Relaxed structures from a DFT study of an adlayer of SiCl on Pt(111)

They can include metastable forms and reference structures, such as a clean host or a free molecule. Learned potentials proposed many of the starting structures, and made any amorphous part.

A slab (Cl14Pt76Si14), relaxed in rev-vdW-DF2 with the first 38 atoms held:
104
Lattice="12.1874 0 0 -6.0937 10.5546 0 0 0 25" pbc="T T F"
Pt 0 0 6
Pt 4.811 0.555 6
Pt 9.622 1.111 6
Pt 2.245 1.667 6
Pt 7.056 2.222 6
Pt -0.321 2.777 6
Pt 4.49 3.333 6
Pt 9.301 3.889 6
Pt 1.924 4.444 6
Pt 6.735 5 6
Pt -0.641 5.555 6
Pt 4.169 6.111 6
Pt -3.207 6.666 6
Pt 1.604 7.222 6
Pt 6.414 7.777 6
Pt -0.962 8.333 6
Pt 3.849 8.888 6
Pt -3.528 9.444 6
Pt 1.283 9.999 6
Pt 3.207 0.37 8.283
Pt 8.018 0.926 8.283
Pt 0.641 1.481 8.283
Pt 5.452 2.037 8.283
Pt 10.263 2.592 8.283
Pt 2.886 3.148 8.283
Pt 7.697 3.703 8.283
Pt 0.321 4.259 8.283
Pt 5.132 4.814 8.283
Pt -2.245 5.37 8.283
Pt 2.566 5.925 8.283
Pt 7.377 6.481 8.283
Pt 0 7.036 8.283
Pt 4.811 7.592 8.283
Pt -2.566 8.147 8.283
Pt 2.245 8.703 8.283
Pt -5.132 9.258 8.283
Pt -0.321 9.814 8.283
Pt 4.49 10.369 8.283
Pt 1.636 0.198 10.53
Pt 8.722 2.422 10.532
Pt 6.08 3.444 10.532
Pt 0.9 5.818 10.524
Pt 5.798 6.274 10.549
Pt 3.168 7.43 10.547
Pt 5.53 9.065 10.536
Pt 2.906 10.228 10.52
Pt 6.44 0.747 10.649
Pt 11.246 1.291 10.61
Pt 1.266 2.987 10.636
Pt -1.299 4.102 10.606
Pt 3.512 4.585 10.579
Pt 8.354 5.183 10.597
Pt -1.878 9.592 10.568
Pt 3.861 1.822 10.737
Pt -1.629 6.856 10.651
Pt -4.139 7.94 10.652
Pt 0.626 8.515 10.662
Pt 3.965 9.035 12.691
Pt 1.634 4.759 12.782
Pt 6.632 4.781 12.78
Pt 4.152 6.164 12.767
Pt 1.491 9.956 12.806
Pt -3.029 10.427 12.786
Pt -5.926 10.451 12.935
Pt 7.933 2.172 13.025
Pt -1.003 2.706 12.955
Pt -0.15 7.034 12.997
Pt 6.448 7.614 13.109
Pt -2.706 4.771 13.163
Pt -2.872 7.63 13.171
Pt 5.495 0.948 13.291
Pt 4.074 3.507 13.339
Pt 1.635 2.149 13.361
Si -0.402 4.882 13.89
Si 6.166 3.007 14.207
Si -4.372 9.184 14.191
Si 7.865 6.074 14.273
Pt 2.185 7.475 14.341
Si 3.54 1.47 14.431
Pt 9.792 0.521 14.524
Si 9.47 2.841 14.64
Si 4.518 7.812 14.565
Si 2.942 5.256 14.67
Si -0.183 1.314 14.755
Si -1.309 7.753 14.888
Pt 0.054 9.572 15.054
Cl 0.163 4.699 15.908
Cl -4.254 9.275 16.242
Cl 7.466 5.996 16.281
Si 1.805 8.57 16.314
Cl 6.311 3.109 16.509
Si 9.011 0.107 16.649
Cl 9.521 3.447 16.635
Cl 3.405 4.803 16.645
Cl 4.97 7.975 16.584
Cl 3.593 1.367 16.656
Cl 0.351 1.592 16.724
Cl -1.747 6.954 16.725
Si -0.789 10.424 16.995
Si 7.109 1.274 17.513
Cl 1.503 7.577 18.107
Cl 10.111 0.094 18.429
Cl -1.563 9.605 18.724
Cl 7.205 2.03 19.427

A slab (Cl14Pt76Si14), relaxed in rev-vdW-DF2 with the first 38 atoms held:
104
Lattice="12.1874 0 0 -6.0937 10.5546 0 0 0 25" pbc="T T F"
Pt 0 0 6
Pt 4.811 0.555 6
Pt 9.622 1.111 6
Pt 2.245 1.667 6
Pt 7.056 2.222 6
Pt -0.321 2.777 6
Pt 4.49 3.333 6
Pt 9.301 3.889 6
Pt 1.924 4.444 6
Pt 6.735 5 6
Pt -0.641 5.555 6
Pt 4.169 6.111 6
Pt -3.207 6.666 6
Pt 1.604 7.222 6
Pt 6.414 7.777 6
Pt -0.962 8.333 6
Pt 3.849 8.888 6
Pt -3.528 9.444 6
Pt 1.283 9.999 6
Pt 3.207 0.37 8.283
Pt 8.018 0.926 8.283
Pt 0.641 1.481 8.283
Pt 5.452 2.037 8.283
Pt 10.263 2.592 8.283
Pt 2.886 3.148 8.283
Pt 7.697 3.703 8.283
Pt 0.321 4.259 8.283
Pt 5.132 4.814 8.283
Pt -2.245 5.37 8.283
Pt 2.566 5.925 8.283
Pt 7.377 6.481 8.283
Pt 0 7.036 8.283
Pt 4.811 7.592 8.283
Pt -2.566 8.147 8.283
Pt 2.245 8.703 8.283
Pt -5.132 9.258 8.283
Pt -0.321 9.814 8.283
Pt 4.49 10.369 8.283
Pt 1.662 0.172 10.517
Pt 5.841 6.315 10.514
Pt 6.375 0.73 10.616
Pt 11.209 1.286 10.571
Pt 3.902 1.867 10.566
Pt 8.689 2.4 10.564
Pt 1.252 2.961 10.597
Pt 6.1 3.49 10.595
Pt -1.289 4.075 10.582
Pt 3.505 4.694 10.573
Pt 8.387 5.167 10.559
Pt 0.934 5.778 10.58
Pt -1.603 6.823 10.64
Pt 3.141 7.475 10.572
Pt -4.108 7.961 10.561
Pt 2.856 10.213 10.569
Pt 0.592 8.476 10.652
Pt 5.431 9.075 10.652
Pt -1.922 9.589 10.669
Pt 4.389 6.473 12.708
Pt 0.259 0.067 12.81
Pt 2.386 1.686 12.799
Pt 6.832 4.972 12.809
Pt 1.193 9.949 12.772
Pt 7.347 2.13 12.892
Pt 1.657 4.475 12.851
Pt -0.803 2.679 12.954
Pt 4.301 3.649 12.984
Pt -2.421 5.034 13.004
Pt -0.029 6.788 13.047
Pt 6.757 7.894 12.961
Pt -2.619 7.944 13.06
Pt 3.86 9.818 13.054
Pt 4.625 0.032 13.18
Si -3.793 9.897 13.754
Si 9.235 2.949 13.936
Si -0.255 4.701 14.127
Si 8.125 6.374 14.166
Pt 2.362 7.613 14.255
Si 4.789 8.142 14.308
Si 3.167 5.373 14.388
Si 11.073 0.924 14.528
Si 6.137 3.533 14.483
Si 3.88 1.923 14.598
Si -1.119 7.809 14.855
Pt 8.746 0.681 15.038
Pt 6.047 1.391 15.293
Pt 0.464 9.381 15.284
Cl -3.867 9.676 15.816
Cl 9.143 3.351 16.035
Cl 0.134 4.517 16.137
Cl 7.62 6.17 16.158
Cl -0.164 1.241 16.309
Cl 2.814 2.27 16.331
Cl 4.02 5.162 16.287
Cl 5.3 8.307 16.301
Si 2.087 8.238 16.517
Cl -1.668 7.058 16.687
Si 5.671 0.055 17.18
Si 2.983 10.31 17.234
Cl 1.674 6.942 18.065
Cl -2.043 10.143 18.369
Si 7.397 0.585 18.653
Cl 4.514 10.243 18.667
Cl 7.532 2.61 19.037
Cl 1.202 10.164 20.465

A slab (Cl14Pt76Si14), relaxed in rev-vdW-DF2 with the first 38 atoms held:
104
Lattice="12.1874 0 0 -6.0937 10.5546 0 0 0 25" pbc="T T F"
Pt 0 0 6
Pt 4.811 0.555 6
Pt 9.622 1.111 6
Pt 2.245 1.667 6
Pt 7.056 2.222 6
Pt -0.321 2.777 6
Pt 4.49 3.333 6
Pt 9.301 3.889 6
Pt 1.924 4.444 6
Pt 6.735 5 6
Pt -0.641 5.555 6
Pt 4.169 6.111 6
Pt -3.207 6.666 6
Pt 1.604 7.222 6
Pt 6.414 7.777 6
Pt -0.962 8.333 6
Pt 3.849 8.888 6
Pt -3.528 9.444 6
Pt 1.283 9.999 6
Pt 3.207 0.37 8.283
Pt 8.018 0.926 8.283
Pt 0.641 1.481 8.283
Pt 5.452 2.037 8.283
Pt 10.263 2.592 8.283
Pt 2.886 3.148 8.283
Pt 7.697 3.703 8.283
Pt 0.321 4.259 8.283
Pt 5.132 4.814 8.283
Pt -2.245 5.37 8.283
Pt 2.566 5.925 8.283
Pt 7.377 6.481 8.283
Pt 0 7.036 8.283
Pt 4.811 7.592 8.283
Pt -2.566 8.147 8.283
Pt 2.245 8.703 8.283
Pt -5.132 9.258 8.283
Pt -0.321 9.814 8.283
Pt 4.49 10.369 8.283
Pt 1.647 0.206 10.536
Pt 6.5 0.76 10.546
Pt 1.285 2.951 10.498
Pt -1.301 4.004 10.545
Pt 8.303 5.108 10.497
Pt 1.007 5.737 10.509
Pt -1.538 6.891 10.501
Pt -4.242 8.002 10.532
Pt -1.843 9.631 10.456
Pt 6.092 3.498 10.577
Pt 5.721 6.319 10.558
Pt 3.245 7.413 10.63
Pt 11.206 1.227 10.654
Pt 3.896 1.849 10.676
Pt 3.524 4.601 10.657
Pt 2.903 10.162 10.687
Pt 8.664 2.354 10.751
Pt 0.691 8.551 10.81
Pt 5.431 9.04 10.874
Pt -3.248 6.628 12.544
Pt -0.62 5.536 12.712
Pt -3.199 9.517 12.659
Pt -0.558 10.246 12.739
Pt 6.61 5.194 12.832
Pt 1.693 6.949 12.843
Pt -0.183 2.775 12.903
Pt 2.542 2.928 12.853
Pt 0.47 0.114 12.955
Pt 9.257 3.935 13.035
Pt 5.385 2.715 13.104
Pt 9.97 0.018 13.237
Pt 4.187 7.863 13.399
Pt 7.71 1.407 13.452
Pt 3.873 5.176 13.461
Si 1.303 4.765 13.743
Pt 6.985 8.004 13.7
Si 10.168 2.142 14.156
Si 7.313 3.563 14.298
Pt -1.74 7.831 14.301
Pt 3.707 0.914 14.42
Si 1.373 1.567 14.45
Si -2.054 5.563 14.551
Si 5.604 6.333 14.587
Si 5.461 9.493 14.644
Pt 0.667 8.791 14.677
Si 6.002 0.559 14.949
Si 3.947 3.244 14.881
Si 2.534 7.47 15.013
Si 2.429 10.229 15.007
Si -3.74 8.371 15.517
Cl 1.048 4.824 15.799
Cl 10.259 2.228 16.185
Cl 7.408 3.771 16.318
Si -0.917 8.665 16.387
Si -2.672 10.245 16.405
Cl 1.024 1.836 16.455
Cl -1.927 5.199 16.561
Cl 5.632 6.226 16.604
Cl 5.69 9.574 16.681
Cl 3.896 3.587 16.896
Cl 6.098 1.114 16.994
Cl 2.786 7.062 17.007
Cl 2.743 10.315 17.046
Cl -3.909 7.423 17.395
Cl -0.374 7.868 18.201
Cl 3.044 0.286 18.358

A slab (Cl14Pt76Si14), relaxed in rev-vdW-DF2 with the first 38 atoms held:
104
Lattice="12.1874 0 0 -6.0937 10.5546 0 0 0 25" pbc="T T F"
Pt 0 0 6
Pt 4.811 0.555 6
Pt 9.622 1.111 6
Pt 2.245 1.667 6
Pt 7.056 2.222 6
Pt -0.321 2.777 6
Pt 4.49 3.333 6
Pt 9.301 3.889 6
Pt 1.924 4.444 6
Pt 6.735 5 6
Pt -0.641 5.555 6
Pt 4.169 6.111 6
Pt -3.207 6.666 6
Pt 1.604 7.222 6
Pt 6.414 7.777 6
Pt -0.962 8.333 6
Pt 3.849 8.888 6
Pt -3.528 9.444 6
Pt 1.283 9.999 6
Pt 3.207 0.37 8.283
Pt 8.018 0.926 8.283
Pt 0.641 1.481 8.283
Pt 5.452 2.037 8.283
Pt 10.263 2.592 8.283
Pt 2.886 3.148 8.283
Pt 7.697 3.703 8.283
Pt 0.321 4.259 8.283
Pt 5.132 4.814 8.283
Pt -2.245 5.37 8.283
Pt 2.566 5.925 8.283
Pt 7.377 6.481 8.283
Pt 0 7.036 8.283
Pt 4.811 7.592 8.283
Pt -2.566 8.147 8.283
Pt 2.245 8.703 8.283
Pt -5.132 9.258 8.283
Pt -0.321 9.814 8.283
Pt 4.49 10.369 8.283
Pt 11.32 1.307 10.51
Pt 8.709 2.408 10.547
Pt 3.553 4.607 10.549
Pt 8.33 5.144 10.508
Pt 0.929 5.822 10.454
Pt -1.638 6.878 10.541
Pt 1.689 0.182 10.561
Pt 6.379 0.716 10.616
Pt 1.282 3.004 10.596
Pt 6.083 3.443 10.639
Pt 5.829 6.27 10.564
Pt 3.215 7.452 10.618
Pt -4.147 7.956 10.647
Pt 0.636 8.512 10.569
Pt 5.483 9.065 10.598
Pt -1.909 9.6 10.647
Pt 2.917 10.214 10.596
Pt 3.85 1.834 10.768
Pt -1.267 4.064 10.775
Pt 1.731 4.8 12.674
Pt 0.186 0.015 12.837
Pt -2.541 5.594 12.759
Pt 4.31 6.109 12.761
Pt -0.121 6.983 12.77
Pt 1.145 9.844 12.812
Pt 3.233 0.034 12.92
Pt 10.137 1.69 12.85
Pt 7.39 2.038 12.929
Pt 6.852 4.751 13.006
Pt 6.472 7.76 12.972
Pt 3.868 9.313 13.035
Pt 1.71 2.218 13.246
Pt 4.26 3.347 13.253
Si 9.078 3.586 13.721
Pt -0.542 4.153 13.811
Pt -2.416 8.068 13.822
Pt 2.242 7.297 14.12
Si 7.987 6.492 14.173
Si -4.409 9.341 14.189
Si 8.771 0.382 14.282
Pt 5.463 0.824 14.392
Si -0.272 1.868 14.375
Si 3.085 5.023 14.487
Si 4.63 7.697 14.509
Si 6.093 3.149 14.642
Si 3.325 1.588 14.768
Pt 0.066 8.76 15.009
Cl 9.022 3.398 15.802
Si -0.501 5.231 15.87
Si -1.62 7.365 15.927
Si 1.09 6.956 16.125
Cl 7.931 6.192 16.219
Cl -4.737 9.439 16.216
Cl -0.528 1.41 16.35
Cl 5.041 7.17 16.447
Cl 2.901 4.694 16.517
Si 0.127 10.549 16.476
Si 8.486 0.553 16.747
Cl 5.969 3.6 16.651
Cl 2.823 1.641 16.752
Cl 3.559 9.604 17.503
Cl -0.632 4.357 17.752
Cl -2.165 7.857 17.865
Cl 1.533 7.226 18.123
Cl 5.353 0.245 18.319
Cl 8.632 1.903 18.337

A slab (Cl14Pt76Si14), relaxed in rev-vdW-DF2 with the first 38 atoms held:
104
Lattice="12.1874 0 0 -6.0937 10.5546 0 0 0 25" pbc="T T F"
Pt 0 0 6
Pt 4.811 0.555 6
Pt 9.622 1.111 6
Pt 2.245 1.667 6
Pt 7.056 2.222 6
Pt -0.321 2.777 6
Pt 4.49 3.333 6
Pt 9.301 3.889 6
Pt 1.924 4.444 6
Pt 6.735 5 6
Pt -0.641 5.555 6
Pt 4.169 6.111 6
Pt -3.207 6.666 6
Pt 1.604 7.222 6
Pt 6.414 7.777 6
Pt -0.962 8.333 6
Pt 3.849 8.888 6
Pt -3.528 9.444 6
Pt 1.283 9.999 6
Pt 3.207 0.37 8.283
Pt 8.018 0.926 8.283
Pt 0.641 1.481 8.283
Pt 5.452 2.037 8.283
Pt 10.263 2.592 8.283
Pt 2.886 3.148 8.283
Pt 7.697 3.703 8.283
Pt 0.321 4.259 8.283
Pt 5.132 4.814 8.283
Pt -2.245 5.37 8.283
Pt 2.566 5.925 8.283
Pt 7.377 6.481 8.283
Pt 0 7.036 8.283
Pt 4.811 7.592 8.283
Pt -2.566 8.147 8.283
Pt 2.245 8.703 8.283
Pt -5.132 9.258 8.283
Pt -0.321 9.814 8.283
Pt 4.49 10.369 8.283
Pt 1.591 0.153 10.549
Pt 1.159 2.983 10.488
Pt 3.518 4.607 10.453
Pt 5.833 6.334 10.534
Pt 5.453 9.086 10.541
Pt 6.452 0.745 10.586
Pt 3.817 1.778 10.559
Pt 6.105 3.535 10.567
Pt 0.92 5.784 10.626
Pt -1.559 6.84 10.568
Pt 3.165 7.407 10.563
Pt -4.072 7.933 10.569
Pt -1.886 9.632 10.587
Pt 11.122 1.329 10.682
Pt 8.631 2.417 10.718
Pt -1.328 4.079 10.686
Pt 8.333 5.157 10.657
Pt 0.652 8.522 10.681
Pt 2.851 10.193 10.681
Si 12.057 0.111 12.505
Pt 4.39 3.256 12.713
Pt 1.987 4.416 12.663
Pt 4.214 5.905 12.68
Pt 1.554 1.713 12.761
Pt -2.721 6.168 12.917
Pt 6.842 8.45 12.901
Pt 4.099 8.638 12.868
Pt 5.23 0.737 13.008
Pt -1.115 8.416 12.993
Pt 7.033 2.873 13.099
Pt 6.872 5.632 13.101
Pt 1.388 9.601 13.133
Pt -3.212 10.075 13.07
Pt 9.615 3.432 13.151
Pt 9.824 0.727 13.331
Pt 0.059 6.053 13.366
Si -3.346 8.027 14.125
Si 5.471 7.148 14.258
Si 7.098 1.001 14.369
Pt 0.015 3.279 14.432
Si -1.649 5.051 14.649
Pt 2.804 7.048 14.677
Si 0.527 7.994 14.669
Si 3.722 0.828 14.812
Si 3.106 9.497 14.802
Pt 2.729 2.927 14.903
Si 6.329 4.225 14.899
Si 10.283 2.189 15.038
Si 1.555 5.097 14.988
Cl 0.497 0.017 16.145
Si 1.029 2.017 16.219
Si 4.323 4.011 16.245
Cl -3.433 7.929 16.156
Cl 5.748 7.354 16.348
Cl 6.895 1.151 16.399
Cl 7.585 4.504 16.534
Cl 0.001 8.38 16.614
Cl -1.688 5.448 16.664
Cl 3.901 0.164 16.762
Si 3.387 6.151 16.785
Cl 3.325 9.708 16.824
Cl 9.847 2.234 17.035
Cl 1.316 5.381 17.303
Cl 4.754 3.248 18.138
Cl 0.919 2.358 18.245
Cl 3.652 6.954 18.683

A slab (Cl15Pt76Si15), relaxed in rev-vdW-DF2 with the first 38 atoms held:
106
Lattice="12.1874 0 0 -6.0937 10.5546 0 0 0 25" pbc="T T F"
Pt 0 0 6
Pt 4.811 0.555 6
Pt 9.622 1.111 6
Pt 2.245 1.667 6
Pt 7.056 2.222 6
Pt -0.321 2.777 6
Pt 4.49 3.333 6
Pt 9.301 3.889 6
Pt 1.924 4.444 6
Pt 6.735 5 6
Pt -0.641 5.555 6
Pt 4.169 6.111 6
Pt -3.207 6.666 6
Pt 1.604 7.222 6
Pt 6.414 7.777 6
Pt -0.962 8.333 6
Pt 3.849 8.888 6
Pt -3.528 9.444 6
Pt 1.283 9.999 6
Pt 3.207 0.37 8.283
Pt 8.018 0.926 8.283
Pt 0.641 1.481 8.283
Pt 5.452 2.037 8.283
Pt 10.263 2.592 8.283
Pt 2.886 3.148 8.283
Pt 7.697 3.703 8.283
Pt 0.321 4.259 8.283
Pt 5.132 4.814 8.283
Pt -2.245 5.37 8.283
Pt 2.566 5.925 8.283
Pt 7.377 6.481 8.283
Pt 0 7.036 8.283
Pt 4.811 7.592 8.283
Pt -2.566 8.147 8.283
Pt 2.245 8.703 8.283
Pt -5.132 9.258 8.283
Pt -0.321 9.814 8.283
Pt 4.49 10.369 8.283
Pt 1.229 2.969 10.545
Pt 3.498 4.58 10.543
Pt 0.701 8.562 10.54
Pt 1.576 0.209 10.577
Pt 11.244 1.321 10.595
Pt 3.837 1.787 10.588
Pt 8.739 2.396 10.6
Pt 6.152 3.495 10.572
Pt 8.372 5.191 10.557
Pt 0.889 5.722 10.578
Pt 5.835 6.295 10.616
Pt -1.649 6.917 10.552
Pt 3.24 7.424 10.558
Pt 5.515 9.086 10.617
Pt -1.888 9.654 10.572
Pt 2.973 10.205 10.551
Pt 6.461 0.763 10.717
Pt -1.313 4.081 10.658
Pt -4.159 7.995 10.656
Si 1.957 4.786 12.509
Si 6.298 4.83 12.614
Pt 3.018 0.064 12.836
Pt 4.508 3.214 12.81
Pt -0.899 5.811 12.837
Pt 4.111 5.967 12.839
Pt 1.593 7.112 12.884
Pt -0.655 8.691 12.861
Pt 4.056 8.791 12.946
Pt 1.719 10.138 12.863
Pt -0.036 0.298 13.049
Pt 10.235 2.511 12.953
Pt 7.458 2.649 13.015
Pt 1.793 2.512 13.133
Pt 8.537 5.247 13.246
Pt 6.455 7.352 13.217
Pt -3.042 7.773 13.162
Pt 5.522 0.779 13.648
Si 9.808 0.404 13.939
Si -4.604 9.285 13.978
Si 3.543 1.758 14.477
Si -0.059 2.272 14.52
Si -1.925 4.288 14.527
Si 4.857 7.743 14.873
Pt 0.352 4.604 14.982
Si 7.062 1.931 15.167
Pt 1.861 8.531 15.187
Si -0.324 9.527 15.176
Pt -1.141 7.293 15.281
Cl 3.057 4.868 15.709
Si 8.533 0.204 15.945
Cl -3.92 9.474 16.166
Cl 9.333 3.561 16.261
Si 3.259 6.861 16.312
Cl -0.195 1.55 16.467
Cl 3.133 1.904 16.472
Cl 5.305 9.082 16.45
Cl 6.171 3.182 16.561
Cl 7.685 6.315 16.736
Si -2.867 7.574 16.769
Si 0.661 7.246 16.883
Cl -0.711 10.389 17.056
Si 0.409 4.899 17.326
Cl 8.976 0.465 17.949
Cl 3.874 6.741 18.271
Cl -1.27 4.989 18.543
Cl 1.712 3.921 18.604
Cl -2.73 8.134 18.745
Cl 0.701 8.09 18.771

A slab (Cl15Pt76Si15), relaxed in rev-vdW-DF2 with the first 38 atoms held:
106
Lattice="12.1874 0 0 -6.0937 10.5546 0 0 0 25" pbc="T T F"
Pt 0 0 6
Pt 4.811 0.555 6
Pt 9.622 1.111 6
Pt 2.245 1.667 6
Pt 7.056 2.222 6
Pt -0.321 2.777 6
Pt 4.49 3.333 6
Pt 9.301 3.889 6
Pt 1.924 4.444 6
Pt 6.735 5 6
Pt -0.641 5.555 6
Pt 4.169 6.111 6
Pt -3.207 6.666 6
Pt 1.604 7.222 6
Pt 6.414 7.777 6
Pt -0.962 8.333 6
Pt 3.849 8.888 6
Pt -3.528 9.444 6
Pt 1.283 9.999 6
Pt 3.207 0.37 8.283
Pt 8.018 0.926 8.283
Pt 0.641 1.481 8.283
Pt 5.452 2.037 8.283
Pt 10.263 2.592 8.283
Pt 2.886 3.148 8.283
Pt 7.697 3.703 8.283
Pt 0.321 4.259 8.283
Pt 5.132 4.814 8.283
Pt -2.245 5.37 8.283
Pt 2.566 5.925 8.283
Pt 7.377 6.481 8.283
Pt 0 7.036 8.283
Pt 4.811 7.592 8.283
Pt -2.566 8.147 8.283
Pt 2.245 8.703 8.283
Pt -5.132 9.258 8.283
Pt -0.321 9.814 8.283
Pt 4.49 10.369 8.283
Pt 3.784 1.896 10.53
Pt 1.228 2.968 10.531
Pt 3.51 4.651 10.502
Pt 8.421 5.179 10.519
Pt 1.544 0.219 10.573
Pt 6.38 0.725 10.551
Pt 11.172 1.277 10.605
Pt 8.65 2.429 10.556
Pt 6.112 3.527 10.558
Pt -1.274 4.059 10.631
Pt 5.832 6.358 10.586
Pt -1.509 6.836 10.582
Pt 3.261 7.406 10.55
Pt 0.698 8.478 10.633
Pt -1.97 9.633 10.552
Pt 0.98 5.72 10.694
Pt -4.136 7.981 10.68
Pt 5.454 9.098 10.72
Pt 2.898 10.168 10.659
Si 4.549 3.318 12.43
Pt 4.463 0.694 12.832
Pt 0.578 1.702 12.813
Pt 6.961 5.001 12.785
Pt 4.314 5.775 12.843
Pt -2.902 6.375 12.818
Pt 9.4 1.416 12.917
Pt 2.243 3.904 12.946
Pt -1.081 8.467 12.896
Pt 1.112 10.136 12.88
Pt 6.664 2.286 12.987
Pt 2.626 7.965 13.049
Pt -3.864 9.823 12.994
Pt 6.6 7.631 13.116
Pt 0.052 6.073 13.229
Pt -1.35 3.833 13.351
Pt 5.23 9.969 13.618
Si 8.547 3.65 13.799
Si 2.619 1.657 13.89
Si 2.123 5.935 14.241
Si 4.606 7.639 14.381
Si 2.974 10.104 14.396
Si -1.002 1.762 14.472
Si -0.536 10.148 14.661
Si -4.995 9.124 14.9
Pt -2.868 8.107 14.966
Pt -1.915 5.598 15.33
Cl 6.18 1.599 15.411
Pt 1.19 8.394 15.444
Cl 2.719 1.632 15.935
Cl 8.379 3.559 15.914
Cl 4.709 4.276 15.942
Si 3.7 6.091 16.02
Cl 11.094 1.775 16.512
Si -1.525 9.174 16.603
Cl 1.132 4.192 16.707
Si 2.449 9.892 16.713
Si -3.364 6.77 16.794
Cl -5.331 9.658 16.857
Si -0.527 5.369 17.139
Cl 6.876 6.193 17.078
Si 0.089 7.642 17.382
Cl 3.974 9.258 17.912
Cl 7.675 0.729 17.96
Cl 3.379 6.212 18.058
Cl -1.919 10.5 18.154
Cl -2.918 7.293 18.76
Cl -1.218 4.447 18.865
Cl 0.701 8.105 19.308

A slab (Cl15Pt76Si15), relaxed in rev-vdW-DF2 with the first 38 atoms held:
106
Lattice="12.1874 0 0 -6.0937 10.5546 0 0 0 25" pbc="T T F"
Pt 0 0 6
Pt 4.811 0.555 6
Pt 9.622 1.111 6
Pt 2.245 1.667 6
Pt 7.056 2.222 6
Pt -0.321 2.777 6
Pt 4.49 3.333 6
Pt 9.301 3.889 6
Pt 1.924 4.444 6
Pt 6.735 5 6
Pt -0.641 5.555 6
Pt 4.169 6.111 6
Pt -3.207 6.666 6
Pt 1.604 7.222 6
Pt 6.414 7.777 6
Pt -0.962 8.333 6
Pt 3.849 8.888 6
Pt -3.528 9.444 6
Pt 1.283 9.999 6
Pt 3.207 0.37 8.283
Pt 8.018 0.926 8.283
Pt 0.641 1.481 8.283
Pt 5.452 2.037 8.283
Pt 10.263 2.592 8.283
Pt 2.886 3.148 8.283
Pt 7.697 3.703 8.283
Pt 0.321 4.259 8.283
Pt 5.132 4.814 8.283
Pt -2.245 5.37 8.283
Pt 2.566 5.925 8.283
Pt 7.377 6.481 8.283
Pt 0 7.036 8.283
Pt 4.811 7.592 8.283
Pt -2.566 8.147 8.283
Pt 2.245 8.703 8.283
Pt -5.132 9.258 8.283
Pt -0.321 9.814 8.283
Pt 4.49 10.369 8.283
Pt 1.595 0.196 10.508
Pt 8.65 2.432 10.532
Pt -1.626 6.819 10.535
Pt -4.183 7.945 10.542
Pt 0.672 8.482 10.513
Pt -1.9 9.631 10.531
Pt 6.425 0.751 10.555
Pt 11.24 1.331 10.603
Pt 3.877 1.879 10.57
Pt 6.076 3.567 10.57
Pt -1.289 4.047 10.57
Pt 3.509 4.662 10.635
Pt 8.274 5.204 10.612
Pt 1.008 5.727 10.562
Pt 5.425 9.089 10.58
Pt 2.915 10.168 10.558
Pt 1.277 3.011 10.666
Pt 5.733 6.266 10.722
Pt 3.261 7.412 10.654
Pt 2.263 1.568 12.78
Pt 6.986 2.409 12.841
Pt -0.614 5.496 12.786
Pt 6.462 7.899 12.807
Pt -0.969 8.278 12.807
Pt -3.459 9.44 12.815
Pt 1.317 9.934 12.801
Pt 12.155 0.029 12.944
Pt 9.582 1.131 12.858
Pt 4.493 3.52 12.906
Pt 9.285 3.94 12.893
Pt 1.718 7.056 12.883
Pt 4.879 0.464 12.952
Pt -3.302 6.642 12.969
Pt -0.434 2.716 13.249
Pt 3.863 8.913 13.32
Pt 1.855 4.223 13.383
Pt 4.431 6.256 13.399
Pt 6.797 5.026 13.771
Si 7.847 0.952 14.364
Si 0.707 8.433 14.394
Si 3.172 2.651 14.69
Si 2.601 5.968 14.7
Si -2.012 7.5 14.695
Si -4.704 9.918 14.659
Si 10.793 1.262 14.884
Si 5.996 3.096 14.932
Si 8.905 5.144 14.936
Si 0.128 4.144 15.005
Si 4.793 1.074 15.203
Si 5.818 6.485 15.328
Si 4.438 9.549 15.523
Si -1.236 5.729 15.941
Si 6.427 8.535 16.112
Cl 1.569 0.87 16.159
Cl -2.704 8.706 16.239
Cl 7.771 0.636 16.338
Cl 0.371 8.599 16.386
Cl 10.043 2.493 16.461
Cl 3.519 3.545 16.569
Cl 2.113 6.266 16.638
Cl 8.115 5.911 16.835
Cl 6.671 3.327 16.907
Cl 0.621 3.501 16.965
Cl 5.057 6.019 17.234
Cl 4.74 0.614 17.251
Cl 3.515 9.147 17.384
Cl -1.105 6.046 17.989
Cl 6.857 8.764 18.127
